Relaxed structures from a DFT study of anatase TiO2 with 1 Sc for Ti and 1 P for Ti in 8 formula units; lowest arrangement found, stress-free

They can include metastable forms, forms that only their symmetry keeps from distorting, and reference structures, such as a clean host or a free molecule. Many lattices were held, and may come from another functional. Learned potentials proposed many of the starting structures, and made any amorphous part.

A crystal, started in the anatase structure (16 O, 1 P, 1 Sc and 6 Ti atoms), loosely relaxed in PBEsol with the lattice free:
24
Lattice="3.8838 3.7837 -0.1724 3.8334 -3.7332 -0.0166 0.2369 0.1959 -9.804" pbc="T T T"
Ti 7.822 0.155 -9.821
O 3.924 1.956 -9.467
O 4.1 -1.76 -9.418
O 4.147 0.134 -7.87
O 7.838 0.173 -7.925
Ti 3.996 1.97 -7.502
Ti 4.114 -1.676 -7.405
O 2.16 1.946 -7.073
O 2.108 -1.585 -7.008
O 4.063 -1.61 -5.497
O 4.18 1.701 -5.549
Ti 2.141 -1.726 -5.175
Sc 2.178 1.787 -4.981
O 6.546 0.229 -4.692
O 1.984 -0.125 -4.252
P 6.382 0.123 -3.127
O 5.778 -1.267 -2.989
O 5.611 1.452 -2.833
O 3.817 -3.566 -2.155
Ti 1.909 -0.486 -2.221
O 3.583 -0.093 -1.968
O 1.684 -0.34 -0.407
O 5.754 -0.021 -0.365
Ti 3.999 -0.083 -0.12

A crystal, started in the anatase structure (ScTi6PO16), relaxed in PBEsol with the lattice free:
{"group": "Cm", "cell": {"a": 7.523, "b": 7.243, "c": 9.958, "beta": 90.04}, "sites": [["O", "2a", 0.0059, 0.5, 0.1969], ["O", "2a", 0.0086, 0, 0.2122], ["O", "2a", 0.187, 0.5, 0.4474], ["O", "2a", 0.2374, 0.5, 0.0565], ["O", "2a", 0.2393, 0, 0.4596], ["O", "2a", 0.2749, 0, 0.0552], ["O", "2a", 0.4341, 0, 0.7467], ["O", "2a", 0.4916, 0.5, 0.8061], ["O", "4b", 0.0062, 0.3057, 0.9574], ["O", "4b", 0.2231, 0.2797, 0.7016], ["O", "4b", 0.2696, 0.2502, 0.3029], ["O", "4b", 0.4756, 0.2777, 0.5477], ["P", "2a", 0.0036, 0.5, 0.0335], ["Sc", "2a", 0.0089, 0, 0.0026], ["Ti", "2a", 0.249, 0, 0.2569], ["Ti", "2a", 0.2625, 0.5, 0.252], ["Ti", "4b", 0.225, 0.2541, 0.5077], ["Ti", "4b", 0.4772, 0.2436, 0.7432]]}

A crystal, started in the anatase structure (ScTi6PO16), relaxed in r2SCAN+rVV10 with the lattice free:
{"group": "Cm", "cell": {"a": 7.522, "b": 7.236, "c": 9.94, "beta": 90.18}, "sites": [["O", "2a", 0.0148, 0.5, 0.8037], ["O", "2a", 0.0175, 0, 0.7872], ["O", "2a", 0.1918, 0.5, 0.5526], ["O", "2a", 0.2467, 0.5, 0.9441], ["O", "2a", 0.248, 0, 0.5397], ["O", "2a", 0.2849, 0, 0.9453], ["O", "2a", 0.4324, 0, 0.2533], ["O", "2a", 0.4995, 0.5, 0.1946], ["O", "4b", 0.016, 0.3067, 0.0422], ["O", "4b", 0.2277, 0.2843, 0.2981], ["O", "4b", 0.2775, 0.2503, 0.6975], ["O", "4b", 0.4816, 0.2793, 0.4522], ["P", "2a", 0.0129, 0.5, 0.9665], ["Sc", "2a", 0.0191, 0, 0.9976], ["Ti", "2a", 0.258, 0, 0.743], ["Ti", "2a", 0.2707, 0.5, 0.7485], ["Ti", "4b", 0.231, 0.2546, 0.4921], ["Ti", "4b", 0.4822, 0.243, 0.2565]]}

A crystal, started in the anatase structure (ScTi6PO16), relaxed in LDA with the lattice free:
{"group": "Cm", "cell": {"a": 7.444, "b": 7.161, "c": 9.881, "beta": 90.04}, "sites": [["O", "2a", 0.0181, 0.5, 0.8034], ["O", "2a", 0.0213, 0, 0.7892], ["O", "2a", 0.1858, 0.5, 0.5559], ["O", "2a", 0.2388, 0, 0.5406], ["O", "2a", 0.2494, 0.5, 0.9444], ["O", "2a", 0.2877, 0, 0.9458], ["O", "2a", 0.426, 0, 0.2483], ["O", "2a", 0.4966, 0.5, 0.1948], ["O", "4b", 0.0187, 0.3037, 0.0436], ["O", "4b", 0.2251, 0.2863, 0.2987], ["O", "4b", 0.286, 0.2504, 0.6956], ["O", "4b", 0.4783, 0.277, 0.4515], ["P", "2a", 0.0161, 0.5, 0.9675], ["Sc", "2a", 0.0222, 0, 0.9982], ["Ti", "2a", 0.2614, 0, 0.7424], ["Ti", "2a", 0.2739, 0.5, 0.7482], ["Ti", "4b", 0.2278, 0.2553, 0.4924], ["Ti", "4b", 0.4795, 0.2434, 0.2555]]}
